Ca2MgRu2 (Immm)

This crystal was modelled from Ca2MgRh2 (Immm; itself a constructed crystal) by replacing Rh by Ru.

Method
Structure relaxed by PBEsol in a DFT program. Relaxed separately: the hybrid HSE06, the machine-learned potential PET-OMat-S and r2SCAN.

Computing times, on virtual CPUs of a shared AMD EPYC server
Method | k-points | One run
PBEsol | 10×10×10 | 37 s on 1 CPU
r2SCAN | 10×10×10 | 53 s on 1 CPU
HSE06 | 8×8×8 | 38 s on 6 CPUs
PET-OMat-S | n/a | under 1 s on 1 CPU
PBEsol+DMFT (w2dynamics) | 8×8×8 | not given
One run is the wall time to compute the 5-atom cell from scratch, at fixed geometry with those k-points, plus any analysis of its bands, orbitals and charges, which differs between methods. DMFT's k-points and times are for primitive cells, which can have fewer atoms, and one run covers its bands and all the iterations of its loop.

The cell's proportions changed by 29% as it relaxed. HSE06 tends to make a metal's bands too wide and its moments too large, so a GGA is often nearer to measurement. The density of states is a broadened average over interpolated bands, and can be 20% or more from the value at the Fermi level itself.

Structure
The crystal is orthorhombic (Immm). Its primitive cell in extended XYZ format, in Å:
5
Lattice="-2.3322 2.4726 4.6226 2.3322 -2.4726 4.6226 2.3322 2.4726 -4.6226" pbc="T T T"
Mg 2.332 0 0
Ca 0 0 2.768
Ca 0 0 6.477
Ru 0 1.279 0
Ru 0 3.666 0

Properties
Property | PBEsol | HSE06 | PET-OMat-S | r2SCAN
Formation energy (eV/atom) | 0.088 | 0.006 | 0.042 | 0.018
Volume per atom (Å³) | 21.33 | 21.88 | 22.11 | 21.87
Bulk modulus (GPa) | 76 | 75 | 65 | 75
Density of states at E_F (states/eV per atom) | 0.35 | 0.26 | n/a | 0.32
Shear modulus (GPa) | 32 | 33 | 36 | 32
Debye temperature from elasticity (K) | 310 | 319 | 331 | 314
Highest phonon at Γ (cm⁻¹) | 332 | 322 | 321 | 321

It has no band gap in PBEsol. It has none in HSE06 either. Dynamical mean-field theory (PBEsol+DMFT in w2dynamics; U = 4.7 eV and J = 0.62 eV on Ru d) describes the paramagnet at 600 K. Such results depend on U and J. The paramagnet is a Fermi liquid. It has a mass enhancement of 1.1 and no large unscreened d moment.

Stability
At 0 K, PBEsol finds no imaginary vibration at the zone centre. In PBEsol it is unstable against its elements.